Relaxed structures from a DFT study of an O vacancy in amorphous In-Zn oxide (In:Zn = 1:2)

They can include metastable forms and reference structures, such as a clean host or a free molecule. Learned potentials proposed many of the starting structures, and made any amorphous part.

A periodic cell (In24O83Zn48, charge +2), relaxed in r2SCAN:
155
Lattice="12.4378 0 0 0 12.4378 0 0 0 12.4378" pbc="T T T"
O 2.292 8.077 0.02
O 12.416 2.027 0.101
Zn 4.264 7.699 0.106
O 2.092 0.261 0.22
In 0.003 12.252 0.271
In 11.585 8.325 0.392
O 10.227 12.196 0.518
O 5.463 0.727 0.763
O 4.408 10.579 0.917
Zn 8.933 1.374 1.009
O 7.622 10.114 1.195
Zn 3.688 0.029 1.278
Zn 10.289 5.418 1.252
Zn 5.868 2.754 1.389
O 3.655 3.07 1.355
O 8.493 4.562 1.434
Zn 6.236 11.427 1.441
O 1.593 5.745 1.578
O 10.04 7.419 1.631
Zn 7.082 5.881 1.655
Zn 11.837 2.555 1.896
In 3.683 5.221 1.862
Zn 1.9 7.669 1.959
O 4.033 7.529 2.11
O 5.678 4.701 2.216
O 7.531 2.019 2.336
O 0.17 8.489 2.288
O 12.426 11.872 2.4
O 10.27 1.601 2.455
O 11.172 4.332 2.506
Zn 3.932 9.524 2.485
In 8.563 8.89 2.633
Zn 10.438 12.077 2.58
O 1.118 2.648 2.801
O 3.029 0.612 3.043
O 7.237 7.318 2.958
In 9.116 3.38 3.12
Zn 0.612 10.199 3.228
Zn 1.083 0.712 3.334
In 0.719 4.767 3.343
Zn 11.177 7.464 3.307
O 9.682 10.522 3.291
O 5.753 11.936 3.297
In 3.253 2.635 3.546
Zn 5.46 7.609 3.693
O 2.521 10.194 3.66
Zn 6.461 1.267 3.831
O 2.873 4.723 3.813
Zn 3.929 11.686 4.027
Zn 6.068 4.559 4.163
O 5.067 9.418 4.227
O 5.273 2.761 4.324
O 8.034 4.792 4.424
O 12.295 6.421 4.43
O 9.643 7.919 4.377
Zn 6.623 10.964 4.691
Zn 8.196 6.731 4.874
O 9.798 2.591 4.977
O 5.339 6.208 5.032
O 2.531 7.598 5.049
O 12.148 9.814 5.019
O 0.579 0.681 5.24
O 0.246 3.926 5.295
Zn 3.387 5.905 5.313
Zn 0.689 8.091 5.28
In 9.867 9.837 5.3
Zn 11.667 2.219 5.425
O 7.723 9.656 5.385
O 7.117 0.406 5.486
Zn 8.943 0.983 5.556
O 2.922 2.239 5.699
In 3.512 9.335 5.652
Zn 12.067 11.589 5.85
O 3.672 11.484 5.947
O 10.099 11.941 5.995
Zn 8.378 3.81 6.06
Zn 2.329 0.487 6.239
Zn 4.756 2.924 6.278
In 11.703 5.526 6.328
In 1.688 3.566 6.786
O 6.337 4.141 6.798
O 7.743 7.061 6.846
O 3.47 4.736 6.899
Zn 6.008 6.103 6.896
O 12.328 7.471 6.972
O 9.883 4.83 7.057
O 8.354 2.296 7.34
O 11.795 2.371 7.373
In 7.365 9.199 7.376
O 9.733 9.496 7.446
Zn 6.989 0.791 7.493
O 2.508 8.864 7.554
O 5.172 9.681 7.621
O 4.99 1.401 7.697
O 12.122 11.524 7.833
O 0.707 5.125 7.933
In 4.523 11.728 7.952
Zn 11.21 8.445 8.148
O 7.63 11.439 8.074
In 9.802 11.603 8.098
Zn 8.812 6.07 8.196
Zn 1.336 7.039 8.189
O 2.425 12.27 8.19
In 10.061 3.071 8.38
In 1.436 10.431 8.404
O 1.764 2.487 8.639
In 0.141 0.996 8.694
In 6.675 3.401 8.702
Zn 3.839 5.434 8.694
O 5.377 6.767 8.675
Zn 3.655 2.226 9.043
In 4.035 8.435 9.027
O 10.249 1.037 9.241
O 10.111 7.125 9.196
O 4.726 3.885 9.493
Zn 0.809 3.999 9.543
O 8.292 4.5 9.452
O 7.434 8.924 9.535
O 0.159 9.143 9.453
O 6.994 1.573 9.6
O 2.63 6.767 9.581
O 11.308 3.919 9.942
Zn 9.349 8.792 9.865
Zn 6.997 10.884 9.855
O 5.159 11.598 10.05
O 9.834 10.725 10.059
O 2.712 10.287 10.249
Zn 6.448 7.368 10.342
Zn 11.706 10.708 10.348
Zn 8.703 1.015 10.42
Zn 11.065 5.902 10.396
O 0.431 12.342 10.46
Zn 2.456 12.28 10.682
O 3.595 1.478 10.837
O 4.956 8.539 10.967
In 5.719 1.032 11.165
O 1.748 4.079 11.207
Zn 1.395 9.138 11.162
O 7.607 12.069 11.345
Zn 11.07 2.744 11.426
Zn 4.847 4.356 11.37
Zn 4.393 10.368 11.431
O 12.35 6.896 11.488
In 8.134 4.274 11.662
In 1.836 6.087 11.729
O 9.211 2.392 11.796
O 9.83 5.562 11.828
O 9.694 8.784 11.841
O 6.278 3.213 11.907
O 7.087 6.353 11.931
O 12.377 10.154 12.146
O 3.954 5.75 12.225
Zn 8.776 7.189 12.245
In 8.996 10.751 12.172
In 2.196 2.413 12.398

A periodic cell (In24O83Zn48, charge +2), relaxed in HSE06:
155
Lattice="12.4378 0 0 0 12.4378 0 0 0 12.4378" pbc="T T T"
O 12.404 2.006 0.126
Zn 4.233 7.668 0.078
O 2.261 8.061 0.055
O 2.097 0.276 0.239
In 0.015 12.241 0.274
In 11.615 8.33 0.38
O 10.239 12.182 0.512
O 5.492 0.747 0.771
O 4.43 10.612 0.894
Zn 8.939 1.377 1.001
O 7.667 10.111 1.164
Zn 3.713 0.061 1.275
Zn 10.267 5.417 1.253
Zn 5.883 2.785 1.401
O 3.602 3.08 1.364
Zn 6.261 11.411 1.415
O 8.474 4.578 1.465
O 1.579 5.736 1.615
O 10.039 7.431 1.618
Zn 7.046 5.904 1.655
Zn 11.833 2.538 1.919
In 3.662 5.215 1.856
Zn 1.908 7.642 2.048
O 4.057 7.535 2.091
O 5.648 4.714 2.244
O 7.553 2.039 2.332
O 0.152 8.479 2.284
Zn 3.951 9.53 2.431
O 12.424 11.875 2.393
O 10.252 1.59 2.464
O 11.156 4.317 2.503
In 8.576 8.896 2.61
Zn 10.437 12.049 2.556
O 1.084 2.639 2.886
O 7.247 7.336 2.986
O 3.072 0.662 3.057
In 9.119 3.381 3.122
Zn 0.599 10.186 3.197
Zn 1.126 0.673 3.324
Zn 11.149 7.461 3.288
O 9.606 10.555 3.332
O 5.82 11.901 3.292
In 0.69 4.761 3.364
In 3.23 2.673 3.562
O 2.53 10.299 3.564
Zn 5.458 7.623 3.685
Zn 6.509 1.237 3.78
O 2.854 4.735 3.82
Zn 3.997 11.732 4.006
Zn 6.035 4.55 4.194
O 5.03 9.424 4.22
O 5.277 2.705 4.259
O 12.192 6.372 4.435
O 9.625 7.942 4.366
O 8.015 4.764 4.462
O 2.412 7.691 4.717
Zn 6.638 10.967 4.74
Zn 8.182 6.741 4.865
O 9.825 2.563 4.988
O 5.285 6.216 5.027
O 12.137 9.815 4.991
O 0.646 0.653 5.236
Zn 3.322 6.051 5.217
Zn 0.602 8.056 5.247
O 0.268 3.943 5.341
In 9.857 9.83 5.316
Zn 11.742 2.211 5.405
O 7.146 0.461 5.496
Zn 8.993 0.911 5.465
In 3.345 9.401 5.456
O 7.722 9.675 5.47
O 2.977 2.363 5.786
Zn 12.092 11.58 5.845
O 3.698 11.507 5.921
Zn 8.457 3.79 6.05
O 10.13 11.917 6.007
Zn 2.389 0.546 6.227
Zn 4.932 2.606 6.201
In 11.659 5.508 6.35
In 1.714 3.679 6.837
O 6.107 4.104 6.814
O 7.732 7.035 6.841
Zn 5.987 6.099 6.877
O 2.952 5.41 7.021
O 0.002 7.397 6.971
O 9.878 4.794 7.112
O 11.832 2.244 7.353
O 8.306 2.428 7.431
O 2.621 8.938 7.415
In 7.401 9.171 7.429
Zn 7.066 0.801 7.546
O 9.812 9.459 7.454
O 5.012 1.286 7.699
O 5.293 9.733 7.804
O 12.171 11.48 7.822
O 0.474 5.001 8.035
Zn 1.524 6.714 8.01
In 4.508 11.672 7.967
O 7.709 11.464 8.098
In 9.857 11.565 8.112
Zn 8.797 6.072 8.234
Zn 11.322 8.381 8.152
O 2.411 12.259 8.165
In 10.154 2.976 8.328
In 1.476 10.37 8.364
In 0.283 0.927 8.636
O 1.803 2.505 8.619
In 6.669 3.467 8.703
O 5.404 6.788 8.672
Zn 3.891 5.488 8.763
Zn 3.681 2.183 9.037
In 4.049 8.433 8.989
O 10.211 1 9.221
O 10.158 7.111 9.176
O 4.673 3.88 9.464
O 8.051 4.729 9.546
O 0.194 9.168 9.463
O 6.95 1.637 9.619
Zn 0.744 3.904 9.61
O 2.63 6.84 9.605
O 7.497 8.91 9.567
Zn 6.982 10.877 9.829
Zn 9.419 8.785 9.854
O 11.228 3.834 9.966
O 9.891 10.712 10.064
O 5.159 11.63 10.079
O 2.729 10.292 10.219
Zn 11.763 10.722 10.346
Zn 8.666 1.027 10.389
Zn 11.046 5.862 10.397
Zn 6.464 7.376 10.365
O 0.452 12.381 10.462
Zn 2.465 12.264 10.707
O 3.595 1.482 10.849
O 4.942 8.523 10.955
Zn 1.435 9.113 11.137
In 5.72 1.03 11.177
O 1.711 4.075 11.24
O 7.618 12.058 11.326
Zn 11.022 2.654 11.443
Zn 4.783 4.309 11.359
Zn 4.424 10.349 11.41
O 12.32 6.85 11.524
In 8.093 4.307 11.684
In 1.805 6.088 11.749
O 9.152 2.399 11.794
O 9.803 5.55 11.831
O 9.738 8.791 11.84
O 6.25 3.244 11.928
O 7.078 6.42 12.021
O 12.419 10.158 12.148
In 9.02 10.752 12.128
O 3.912 5.72 12.223
Zn 8.8 7.207 12.249
In 2.18 2.408 12.397

A periodic cell (In24O83Zn48, charge +2), relaxed in r2SCAN:
155
Lattice="12.4378 0 0 0 12.4378 0 0 0 12.4378" pbc="T T T"
Zn 4.188 7.702 0.111
O 2.198 8.088 0.117
O 12.235 1.985 0.222
In 11.579 8.271 0.345
In 12.367 12.247 0.341
O 2.036 0.35 0.409
In 1.944 2.516 0.377
O 10.148 12.178 0.612
O 5.55 0.727 0.787
O 4.387 10.652 0.879
Zn 8.903 1.396 1.04
O 7.631 10.03 1.099
Zn 10.296 5.338 1.165
Zn 3.763 0.141 1.276
Zn 5.848 2.817 1.403
O 3.721 3.063 1.435
Zn 6.282 11.387 1.381
O 8.463 4.649 1.481
O 1.588 5.743 1.627
O 9.928 7.411 1.59
Zn 7.046 5.979 1.692
In 3.689 5.241 1.897
Zn 11.813 2.392 2.128
O 3.995 7.579 2.103
Zn 1.88 7.627 2.193
O 7.54 2.154 2.309
O 5.673 4.772 2.272
O 0.027 8.32 2.284
Zn 3.659 9.655 2.356
O 11.152 4.302 2.49
O 12.297 11.827 2.456
O 10.172 1.583 2.575
O 1.223 2.709 2.568
In 8.514 8.909 2.624
Zn 10.321 12.064 2.671
O 7.148 7.393 3.051
Zn 0.243 10.024 3.141
O 3.329 0.516 3.192
In 9.104 3.465 3.16
Zn 11.006 7.238 3.231
In 0.709 4.747 3.328
O 6.213 11.925 3.272
Zn 1.499 12.357 3.403
O 2.161 10.359 3.506
O 9.274 10.712 3.506
In 3.218 2.603 3.592
Zn 5.349 7.77 3.675
Zn 6.581 1.361 3.785
O 2.868 4.715 3.85
O 4.735 9.565 4.06
Zn 5.983 4.625 4.217
Zn 4.553 11.668 4.159
O 5.288 2.747 4.292
O 9.583 7.94 4.33
O 12.115 6.312 4.437
O 7.968 4.825 4.494
O 2.275 7.686 4.569
Zn 7.42 11.271 4.628
Zn 8.076 6.811 4.884
O 9.937 2.741 5.025
O 5.229 6.323 5.037
O 12.009 9.791 5.027
O 0.692 0.58 5.125
Zn 3.266 6.097 5.201
Zn 0.476 8.007 5.217
Zn 11.826 2.157 5.337
O 0.329 3.896 5.297
In 3.093 9.483 5.36
In 9.844 9.749 5.407
O 7.278 0.613 5.505
O 7.681 9.632 5.477
Zn 9.118 1.145 5.658
O 2.979 2.353 5.798
O 3.698 11.517 5.889
Zn 12.047 11.613 5.856
O 10.091 11.948 6.024
Zn 8.373 3.883 6.106
Zn 2.389 0.534 6.195
Zn 4.943 2.612 6.216
In 11.634 5.429 6.345
O 6.132 4.133 6.813
In 1.727 3.67 6.866
Zn 5.923 6.137 6.886
O 7.687 7.054 6.859
O 2.923 5.456 7.013
O 12.399 7.356 6.965
O 9.843 4.809 7.169
O 11.863 2.189 7.297
O 8.357 2.41 7.393
O 2.535 8.935 7.368
In 7.303 9.189 7.441
O 9.815 9.445 7.525
Zn 7.063 0.813 7.582
O 5.019 1.292 7.693
O 5.23 9.71 7.823
O 12.142 11.483 7.831
Zn 1.473 6.698 8.019
In 4.49 11.669 7.963
O 0.452 4.954 8.067
O 7.683 11.45 8.085
In 9.849 11.577 8.132
O 2.38 12.28 8.112
Zn 11.341 8.358 8.197
In 10.2 2.97 8.31
Zn 8.743 6.101 8.259
In 1.455 10.389 8.397
In 0.303 0.925 8.675
O 1.801 2.516 8.671
In 6.62 3.493 8.738
O 5.367 6.781 8.691
Zn 3.855 5.481 8.775
In 3.99 8.421 8.983
Zn 3.659 2.116 9.078
O 10.231 1.013 9.246
O 10.148 7.096 9.175
O 4.603 3.857 9.456
O 0.188 9.159 9.514
O 6.976 1.642 9.593
O 7.976 4.792 9.566
O 2.583 6.824 9.61
O 7.466 8.906 9.586
Zn 0.78 3.895 9.699
Zn 9.399 8.783 9.815
Zn 6.988 10.867 9.845
O 11.245 3.814 9.985
O 9.881 10.726 10.081
O 5.183 11.61 10.054
O 2.688 10.356 10.259
Zn 8.68 1.049 10.409
Zn 11.022 5.82 10.361
Zn 6.42 7.371 10.392
Zn 11.751 10.72 10.383
O 0.447 12.373 10.522
O 3.635 1.424 10.875
Zn 2.433 12.333 10.871
O 4.883 8.523 10.966
In 5.731 1.026 11.174
Zn 1.436 9.172 11.204
O 7.618 12.075 11.317
O 1.71 4.033 11.364
Zn 4.608 4.214 11.38
Zn 4.415 10.377 11.391
Zn 10.952 2.706 11.497
O 12.282 6.771 11.52
In 8.001 4.337 11.71
O 9.082 2.421 11.826
O 9.762 5.542 11.792
In 1.789 6.097 11.789
O 9.735 8.767 11.793
O 6.173 3.24 11.907
O 7.035 6.441 12.05
In 9.011 10.736 12.117
O 3.892 5.73 12.239
O 12.371 10.161 12.205
Zn 8.759 7.216 12.252

A periodic cell (In24O83Zn48, charge +2), relaxed in HSE06:
155
Lattice="12.4378 0 0 0 12.4378 0 0 0 12.4378" pbc="T T T"
Zn 4.173 7.667 0.081
O 2.189 8.063 0.085
O 12.212 1.983 0.23
In 11.565 8.284 0.334
In 12.367 12.252 0.345
O 2.023 0.393 0.409
In 1.898 2.543 0.423
O 10.151 12.173 0.604
O 5.555 0.732 0.771
O 4.378 10.664 0.875
Zn 8.9 1.412 1.037
O 7.653 10.048 1.111
Zn 10.267 5.361 1.19
Zn 3.76 0.162 1.266
Zn 5.853 2.824 1.393
O 3.693 3.064 1.441
Zn 6.269 11.383 1.391
O 8.45 4.649 1.49
O 1.575 5.719 1.626
O 9.935 7.425 1.59
Zn 7.03 5.981 1.685
In 3.67 5.231 1.895
Zn 11.782 2.417 2.117
Zn 1.862 7.617 2.111
O 3.968 7.582 2.089
O 7.536 2.167 2.318
O 5.649 4.784 2.266
O 0.029 8.329 2.262
Zn 3.673 9.649 2.357
O 12.302 11.817 2.446
O 11.14 4.312 2.501
O 10.153 1.581 2.574
O 1.2 2.721 2.585
In 8.513 8.916 2.626
Zn 10.326 12.058 2.654
O 7.147 7.407 3.041
O 3.319 0.532 3.186
In 9.096 3.463 3.163
Zn 11.02 7.271 3.243
Zn 0.263 10.019 3.15
In 0.697 4.748 3.34
O 6.202 11.925 3.281
Zn 1.495 12.355 3.409
O 2.174 10.361 3.514
O 9.277 10.709 3.509
In 3.213 2.61 3.596
Zn 5.339 7.76 3.666
Zn 6.577 1.36 3.786
O 2.853 4.716 3.843
O 4.736 9.557 4.061
Zn 4.532 11.669 4.148
Zn 5.987 4.619 4.204
O 5.276 2.747 4.288
O 9.578 7.956 4.32
O 12.113 6.309 4.446
O 7.971 4.817 4.497
O 2.293 7.701 4.644
Zn 7.432 11.283 4.625
Zn 8.079 6.812 4.872
O 9.94 2.735 5.017
O 5.233 6.314 5.03
O 12.004 9.777 5.025
O 0.696 0.563 5.136
Zn 3.272 6.089 5.204
Zn 0.485 7.999 5.242
O 0.335 3.9 5.311
Zn 11.84 2.159 5.351
In 3.11 9.49 5.366
In 9.842 9.752 5.409
O 7.297 0.625 5.495
O 7.694 9.65 5.495
Zn 9.134 1.138 5.668
O 2.979 2.356 5.798
O 3.705 11.509 5.893
Zn 12.054 11.593 5.871
O 10.105 11.943 6.039
Zn 8.409 3.878 6.105
Zn 2.404 0.531 6.193
Zn 4.948 2.612 6.215
In 11.651 5.423 6.355
O 6.131 4.12 6.834
In 1.736 3.664 6.867
Zn 5.946 6.123 6.872
O 7.697 7.056 6.852
O 2.929 5.43 7.012
O 12.408 7.335 6.983
O 9.87 4.802 7.175
O 11.865 2.168 7.308
O 8.371 2.417 7.405
O 2.569 8.98 7.388
In 7.305 9.187 7.436
O 9.839 9.451 7.519
Zn 7.071 0.82 7.578
O 5.026 1.264 7.675
O 5.246 9.714 7.831
O 12.166 11.476 7.845
Zn 1.484 6.666 8.023
In 4.49 11.658 7.965
O 0.464 4.933 8.062
O 7.701 11.459 8.078
In 9.854 11.571 8.135
O 2.392 12.273 8.111
Zn 11.355 8.356 8.201
In 10.215 2.953 8.306
Zn 8.76 6.098 8.258
In 1.476 10.394 8.425
In 0.322 0.911 8.662
O 1.805 2.503 8.659
O 5.371 6.776 8.672
In 6.623 3.501 8.751
Zn 3.868 5.475 8.767
In 4.01 8.4 8.957
Zn 3.672 2.106 9.065
O 10.214 1.007 9.236
O 10.151 7.104 9.182
O 4.605 3.851 9.454
O 0.196 9.173 9.517
O 6.959 1.654 9.596
O 7.949 4.814 9.575
O 2.598 6.822 9.599
O 7.469 8.901 9.567
Zn 0.774 3.864 9.694
Zn 9.397 8.794 9.814
Zn 6.994 10.871 9.823
O 11.239 3.806 9.975
O 5.189 11.598 10.044
O 9.886 10.728 10.081
O 2.669 10.402 10.295
Zn 8.666 1.054 10.4
Zn 11.006 5.82 10.375
Zn 6.419 7.376 10.382
Zn 11.756 10.736 10.378
O 0.432 12.403 10.523
O 3.667 1.414 10.855
O 4.866 8.515 10.943
Zn 2.418 12.369 10.879
In 5.734 1.006 11.166
Zn 1.433 9.191 11.209
O 7.621 12.064 11.306
O 1.673 4.021 11.381
Zn 4.591 4.181 11.382
Zn 4.407 10.368 11.38
Zn 10.939 2.696 11.483
O 12.271 6.768 11.542
In 7.995 4.345 11.711
O 9.072 2.426 11.82
O 9.751 5.531 11.802
In 1.768 6.077 11.789
O 9.728 8.78 11.797
O 6.181 3.255 11.911
O 7.036 6.458 12.052
In 9.011 10.744 12.114
O 3.863 5.702 12.239
O 12.365 10.169 12.206
Zn 8.768 7.216 12.251

A periodic cell (In24O83Zn48, charge +2), relaxed in r2SCAN:
155
Lattice="12.4378 0 0 0 12.4378 0 0 0 12.4378" pbc="T T T"
O 12.169 2.031 0.094
O 10.198 12.241 0.121
O 2.05 0.299 0.172
In 11.292 8.396 0.18
Zn 8.186 7.956 0.341
In 1.941 2.4 0.452
O 7.132 0.11 0.554
O 4.48 10.657 0.843
Zn 8.454 1.543 1.035
O 7.461 9.739 1.144
Zn 10.192 5.499 1.173
Zn 5.813 3.161 1.444
O 9.825 7.382 1.423
O 3.76 2.994 1.52
O 8.386 4.7 1.461
Zn 2.837 11.626 1.498
O 1.552 5.892 1.608
Zn 1.642 7.963 1.617
Zn 6.155 11.27 1.627
Zn 7.009 6.051 1.774
Zn 11.58 2.406 1.921
In 3.614 5.294 1.969
O 4.3 7.423 1.979
O 12.244 8.461 2.059
O 12.325 11.937 2.105
Zn 3.922 9.297 2.239
O 2.116 9.928 2.243
Zn 10.37 12.071 2.18
O 7.318 2.373 2.417
O 11.071 4.261 2.41
O 5.621 4.88 2.395
O 1.113 2.562 2.494
O 9.928 1.513 2.563
Zn 0.294 10.175 2.887
Zn 10.929 7.479 3.127
In 8.093 9.255 3.115
O 2.992 0.323 3.177
Zn 1.018 0.635 3.229
In 9.03 3.559 3.159
In 0.614 4.798 3.235
O 7.118 7.424 3.171
O 9.526 10.762 3.206
O 6 11.995 3.359
In 3.227 2.492 3.619
Zn 5.267 7.624 3.749
Zn 6.401 1.423 3.823
O 2.742 4.613 3.821
O 4.601 9.522 4.109
Zn 4.228 11.543 4.063
Zn 6.017 4.609 4.321
O 12.106 6.45 4.276
O 9.558 8.085 4.319
O 5.181 2.811 4.444
O 7.999 4.861 4.499
Zn 9.348 0.846 4.716
O 12.17 9.809 4.744
Zn 8.221 6.76 4.835
O 0.308 0.73 4.942
O 9.738 2.746 5.048
O 0.216 3.911 5.127
O 5.171 6.274 5.111
O 2.485 7.576 5.063
Zn 0.625 8.063 5.114
O 7.659 9.874 5.17
In 10.053 9.992 5.158
Zn 6.673 11.502 5.22
O 7.521 0.853 5.339
Zn 11.62 2.216 5.315
Zn 3.24 5.815 5.346
O 2.903 2.021 5.755
Zn 0.192 11.464 5.757
In 3.545 9.172 5.917
O 4.805 11.949 5.918
O 10.222 12.007 5.856
O 2.159 10.793 6.144
Zn 8.394 3.821 6.174
In 11.707 5.535 6.214
Zn 2.891 0.193 6.28
Zn 4.734 2.938 6.386
In 1.6 3.392 6.723
O 6.423 4.205 6.754
O 7.745 7.074 6.768
O 3.465 4.543 6.851
Zn 5.978 6.151 6.885
O 12.326 7.485 6.859
O 9.905 4.861 7.144
O 12.032 2.364 7.24
In 7.492 9.171 7.152
O 9.773 9.539 7.226
Zn 7.38 1.059 7.257
O 5.211 9.544 7.423
O 0.711 5.062 7.694
O 7.381 11.519 7.713
O 12.361 11.573 7.732
O 2.662 8.479 7.823
In 10.075 11.664 7.89
O 5.513 1.628 7.963
O 8.335 2.604 8.004
Zn 11.249 8.491 8.047
In 5.089 11.752 8.006
Zn 1.338 6.962 8.14
Zn 8.816 6.163 8.203
In 10.393 3.092 8.323
In 1.745 10.441 8.282
O 3.011 12.287 8.344
In 0.323 1.015 8.674
O 1.894 2.477 8.709
Zn 3.728 5.293 8.675
O 5.254 6.616 8.651
In 6.574 3.6 8.75
In 4.326 8.472 9.044
O 10.565 1.046 9.114
Zn 3.747 1.985 9.099
O 10.166 7.195 9.173
O 7.481 8.85 9.286
O 0.328 9.144 9.252
O 4.64 3.781 9.515
Zn 1.106 4.148 9.553
Zn 7.335 10.805 9.582
O 7.67 5.202 9.664
O 2.217 6.044 9.659
O 9.958 10.725 9.738
O 11.557 3.971 9.85
Zn 9.354 8.824 9.853
Zn 11.816 10.638 10.134
O 5.505 11.387 10.111
Zn 6.606 6.976 10.213
O 2.878 10.211 10.252
O 0.646 12.247 10.341
Zn 11.085 5.939 10.362
O 7.933 12.365 10.561
Zn 2.701 12.253 10.679
Zn 9.594 0.91 10.757
O 4.062 1.281 10.921
O 5.18 8.372 10.938
Zn 1.433 9.043 11.038
In 6.076 0.834 11.276
O 1.945 3.844 11.411
Zn 4.357 3.834 11.428
Zn 4.559 10.214 11.403
O 12.32 6.933 11.498
Zn 10.974 3.262 11.609
In 8.02 4.432 11.749
O 9.107 2.463 11.837
O 10.068 5.042 11.752
In 1.801 5.958 11.791
O 9.419 9.088 11.785
O 6.231 3.057 11.889
O 12.388 10.089 11.96
O 7.1 6.507 12.156
In 8.57 11.009 12.209
O 3.95 5.508 12.297
O 2.449 7.963 12.257
Zn 4.434 7.395 12.406
In 12.398 12.252 12.409

A periodic cell (In24O83Zn48, charge +2), relaxed in HSE06:
155
Lattice="12.4378 0 0 0 12.4378 0 0 0 12.4378" pbc="T T T"
O 12.143 2.01 0.113
O 10.19 12.226 0.131
O 2.037 0.345 0.189
In 11.28 8.415 0.182
Zn 8.195 7.963 0.351
In 1.911 2.442 0.459
O 7.119 0.12 0.557
O 4.479 10.659 0.831
Zn 8.454 1.56 1.018
Zn 10.193 5.497 1.179
O 7.474 9.751 1.168
O 9.835 7.383 1.417
O 3.74 3.004 1.517
Zn 5.814 3.152 1.472
O 8.394 4.678 1.456
Zn 2.84 11.64 1.486
O 1.549 5.898 1.629
Zn 1.633 7.959 1.614
Zn 6.146 11.276 1.627
Zn 7.019 6.03 1.77
Zn 11.572 2.429 1.921
In 3.598 5.288 1.96
O 4.274 7.418 1.962
O 12.236 8.467 2.049
O 12.328 11.935 2.106
Zn 3.918 9.301 2.229
O 2.117 9.93 2.223
Zn 10.377 12.086 2.196
O 7.323 2.37 2.43
O 11.073 4.276 2.434
O 5.604 4.888 2.377
O 9.922 1.528 2.544
O 1.109 2.577 2.5
Zn 0.299 10.172 2.879
O 7.122 7.437 3.146
Zn 10.938 7.49 3.133
In 8.1 9.264 3.129
O 2.993 0.33 3.174
Zn 1.022 0.646 3.222
In 9.036 3.547 3.155
In 0.614 4.807 3.249
O 9.532 10.763 3.215
O 5.995 11.984 3.366
In 3.217 2.499 3.613
Zn 5.266 7.619 3.724
Zn 6.401 1.412 3.825
O 2.741 4.614 3.813
O 4.576 9.508 4.107
Zn 4.226 11.541 4.064
Zn 6.018 4.603 4.301
O 12.104 6.448 4.293
O 9.556 8.097 4.311
O 5.167 2.807 4.427
O 8.006 4.86 4.471
O 12.176 9.803 4.746
Zn 9.336 0.848 4.756
Zn 8.218 6.764 4.814
O 0.268 0.708 4.915
O 9.748 2.738 5.04
O 0.237 3.92 5.139
O 5.18 6.27 5.093
O 2.486 7.57 5.131
Zn 0.624 8.054 5.143
O 7.658 9.871 5.17
In 10.066 9.996 5.151
Zn 6.665 11.498 5.232
O 7.508 0.852 5.344
Zn 11.645 2.228 5.322
Zn 3.257 5.803 5.341
O 2.879 2.021 5.738
Zn 0.231 11.454 5.754
In 3.545 9.175 5.925
O 4.792 11.935 5.922
O 10.207 11.995 5.871
Zn 8.411 3.831 6.15
In 11.729 5.526 6.227
O 2.169 10.781 6.165
Zn 2.905 0.198 6.298
Zn 4.734 2.928 6.371
In 1.615 3.39 6.735
O 6.45 4.206 6.733
O 7.755 7.077 6.754
O 3.479 4.527 6.856
Zn 5.997 6.144 6.86
O 12.331 7.465 6.885
O 9.921 4.857 7.127
In 7.516 9.167 7.138
O 9.787 9.541 7.208
Zn 7.359 1.056 7.26
O 12.044 2.368 7.252
O 5.218 9.519 7.395
O 0.736 5.055 7.685
O 7.305 11.52 7.697
O 12.402 11.601 7.733
O 5.498 1.656 7.943
O 2.686 8.499 7.867
In 10.162 11.651 7.884
O 8.336 2.595 7.999
In 5.082 11.731 8.003
Zn 11.257 8.49 8.056
Zn 8.833 6.162 8.186
Zn 1.36 6.964 8.15
In 10.381 3.076 8.299
In 1.771 10.451 8.306
O 3.028 12.279 8.337
O 5.276 6.579 8.64
In 0.326 1.032 8.688
O 1.902 2.477 8.722
In 6.588 3.607 8.713
Zn 3.729 5.269 8.687
In 4.387 8.433 9.002
O 10.564 1.039 9.098
Zn 3.768 1.991 9.119
O 10.153 7.207 9.175
O 0.331 9.178 9.247
O 7.476 8.846 9.259
O 4.683 3.783 9.538
Zn 1.066 4.148 9.548
Zn 7.333 10.803 9.554
O 7.684 5.172 9.665
O 2.219 6.025 9.664
O 9.976 10.719 9.705
O 11.502 3.979 9.81
Zn 9.339 8.836 9.856
O 5.504 11.367 10.1
Zn 6.616 6.944 10.22
Zn 11.826 10.658 10.151
O 2.836 10.276 10.302
Zn 11.062 5.947 10.37
O 0.619 12.287 10.362
O 7.93 12.319 10.591
Zn 9.584 0.886 10.741
Zn 2.68 12.276 10.716
O 4.091 1.262 10.921
O 5.151 8.346 10.914
Zn 1.423 9.07 11.049
In 6.073 0.787 11.282
Zn 4.56 3.907 11.447
Zn 4.54 10.196 11.381
O 1.663 3.893 11.471
O 12.29 6.965 11.494
Zn 11.005 3.254 11.582
In 8.063 4.416 11.745
O 9.121 2.454 11.808
O 10.089 5.026 11.768
In 1.747 5.961 11.791
O 9.409 9.109 11.786
O 6.29 3.042 11.922
O 12.372 10.106 11.974
O 7.129 6.498 12.15
O 2.417 7.943 12.244
In 8.566 11.013 12.244
O 3.903 5.48 12.283
Zn 4.377 7.38 12.384
In 12.392 12.267 12.428
